Relaxed structures: Fd-3m Si(111) on R-3m RbHoO2(0001)

3 cells of Si(111) on 4 of RbHoO2(0001), with [11-2] along [1-210]; the film is strained by +3.6% and +3.6% in the plane and −1.5% along its normal. The learned potential PET-MAD placed the film on the substrate, for up to three pairs of terminations. DFT then relaxed up to 6 Å on each side of the interface, with the rest of the substrate held and the rest of the film rigid, and the same atoms of each slab alone.

The interface (H3Ho12O24Rb12Si48), relaxed in r2SCAN+rVV10:
99
Lattice="-6.891 0 0 3.4455 -5.9678 0 0 0 60.48" pbc="T T F"
Rb -1.852 -3.061 6.94
Rb -3.575 -0.077 6.94
O -0.068 -4.015 8.779
O -1.791 -1.031 8.779
O -3.406 -3.952 8.888
O -5.129 -0.968 8.888
Ho 1.727 -4.968 9.88
Ho 0.004 -1.984 9.88
Ho -1.739 -4.98 10.026
Ho -3.462 -1.996 10.026
O 1.684 -3.003 11.102
O -0.039 -0.019 11.102
O 0.02 -5.952 11.154
O -1.703 -2.969 11.154
Rb -3.446 -3.979 13.203
Rb 0 -3.979 13.203
Rb -5.168 -0.995 13.203
Rb -1.723 -0.995 13.203
O -1.723 -4.973 15.303
O 1.723 -4.973 15.303
O -3.446 -1.989 15.303
O 0 -1.989 15.303
Ho -1.723 -2.984 16.44
Ho 1.723 -2.984 16.44
Ho -3.446 0 16.44
Ho 0 0 16.44
O -3.446 -3.979 17.578
O 0 -3.979 17.578
O -5.168 -0.995 17.578
O -1.723 -0.995 17.578
Rb -1.723 -4.973 19.678
Rb 1.723 -4.973 19.678
Rb -3.446 -1.989 19.678
Rb 0 -1.989 19.678
O -1.743 -3.004 21.741
O -3.467 -0.018 21.742
O -3.406 -5.953 21.797
O -5.131 -2.969 21.799
Ho 0.012 -3.98 22.871
Ho -1.711 -0.997 22.867
Ho -3.449 -3.989 23.007
Ho -5.172 -1.005 23.01
O 1.683 -5.007 23.959
O -0.045 -2.021 23.963
O -1.655 -4.944 24.064
O -3.376 -1.959 24.058
Rb 0.15 -5.91 26.011
Rb -1.603 -2.945 26.015
Si 0.182 -3.97 29.352
Si -3.263 -1.98 29.4
Si -3.266 -5.957 29.924
Si 1.27 -5.952 30.162
Si -2.081 -3.923 30.157
Si -5.537 -2.036 30.157
Si 1.344 -5.965 32.557
Si -2.118 -3.984 32.554
Si -5.561 -1.979 32.552
Si -0.962 -5.967 33.287
Si -4.409 -3.974 33.288
Si -0.963 -1.989 33.286
Si -0.964 -5.964 35.651
Si -4.409 -3.975 35.651
Si -0.964 -1.986 35.651
Si -3.259 -5.966 36.387
Si 0.186 -3.977 36.387
Si -3.259 -1.987 36.387
Si -3.261 -5.964 38.741
Si 0.185 -3.975 38.741
Si -3.261 -1.986 38.741
Si 1.335 -5.966 39.477
Si -2.111 -3.977 39.477
Si -5.556 -1.987 39.477
Si 1.333 -5.964 41.831
Si -2.112 -3.975 41.831
Si -5.558 -1.986 41.831
Si -0.962 -5.966 42.567
Si -4.408 -3.977 42.567
Si -0.962 -1.987 42.567
Si -0.964 -5.964 44.921
Si -4.409 -3.975 44.921
Si -0.964 -1.986 44.921
Si -3.259 -5.966 45.657
Si 0.186 -3.977 45.657
Si -3.259 -1.987 45.657
Si 0.181 -3.978 48.009
Si -3.264 -1.989 48.009
Si -6.71 0.001 48.009
Si -2.115 -3.978 48.743
Si -5.56 -1.989 48.743
Si -2.115 0 48.743
Si 1.324 -5.962 51.097
Si -2.121 -3.973 51.097
Si -5.567 -1.984 51.097
Si -0.971 -5.962 51.802
Si -4.417 -3.973 51.802
Si -0.971 -1.984 51.802
H -0.977 -5.964 53.298
H -4.423 -3.974 53.298
H -0.977 -1.985 53.298

The strained slab of Fd-3m Si(111) alone (H3Si48), relaxed in r2SCAN+rVV10:
51
Lattice="-6.891 0 0 3.4455 -5.9678 0 0 0 38.4" pbc="T T F"
Si 0.195 -3.989 7.378
Si -3.25 -2.002 7.381
Si -6.697 -0.012 7.38
Si -2.101 -3.992 7.914
Si -5.548 -2.001 7.913
Si -2.103 -0.012 7.914
Si -2.102 -3.99 10.3
Si -5.548 -2 10.3
Si -2.102 -0.011 10.3
Si -4.399 -3.99 11.026
Si -0.954 -2.001 11.027
Si -4.399 -0.012 11.026
Si -4.4 -3.991 13.394
Si -0.955 -2.002 13.394
Si -4.4 -0.013 13.394
Si 0.195 -3.993 14.129
Si -3.25 -2.004 14.129
Si -6.696 -0.015 14.129
Si 0.194 -3.991 16.484
Si -3.252 -2.002 16.484
Si -6.697 -0.013 16.484
Si -2.102 -3.993 17.219
Si -5.547 -2.004 17.219
Si -2.102 -0.015 17.219
Si -2.103 -3.991 19.574
Si -5.549 -2.002 19.574
Si -2.103 -0.013 19.574
Si -4.399 -3.993 20.309
Si -0.953 -2.004 20.309
Si -4.399 -0.015 20.309
Si -4.4 -3.991 22.663
Si -0.955 -2.002 22.663
Si -4.4 -0.013 22.663
Si 0.195 -3.993 23.399
Si -3.25 -2.004 23.399
Si -6.696 -0.015 23.399
Si 0.19 -3.994 25.751
Si -3.255 -2.005 25.751
Si -6.701 -0.016 25.751
Si -2.106 -3.995 26.485
Si -5.551 -2.006 26.485
Si -2.106 -0.016 26.485
Si -2.112 -3.989 28.84
Si -5.558 -2 28.84
Si -2.112 -0.011 28.84
Si -4.408 -3.989 29.545
Si -0.962 -2 29.545
Si -4.408 -0.011 29.545
H -4.414 -3.991 31.04
H -0.968 -2.002 31.04
H -4.414 -0.012 31.04
